Relaxed surfaces of CaIn5O8 (F-43m)

Miller indices refer to the conventional cell with roughly a = 9.4 Å. A slab's termination, or an adsorbate's site, needn't be the most stable one. Unless it was free, the lattice is the bulk crystal's, which may come from another functional.

A (111) slab (2 Ca, 10 In and 16 O atoms), relaxed in r2SCAN with the first 11 atoms held:
28
Lattice="6.5589 0 0 -3.2794 5.6801 0 0 0 25.0426" pbc="T T F"
O 0 3.787 11.28
O 1.784 1.03 11.449
O 4.775 1.03 11.449
O 3.279 3.62 11.449
In 0 0 12.177
In 3.279 1.893 12.865
Ca 0 3.787 13.516
O 3.279 0.215 14.262
O 1.826 2.733 14.262
O 4.733 2.733 14.262
O 0 0 14.362
In 0 3.787 7.374
Ca 0 0 8.173
O 0 2.073 8.902
O -1.484 4.644 8.902
O 1.484 4.644 8.902
O 3.279 1.893 9.177
In -1.629 2.846 10.119
In 1.629 2.846 10.119
In 0 5.668 10.119
In 1.674 0.967 15.603
In 4.885 0.967 15.603
In 3.279 3.747 15.603
O 0 1.817 16.625
O 3.279 1.893 16.628
O -1.706 4.772 16.625
O 1.706 4.772 16.625
In 0 3.787 16.908
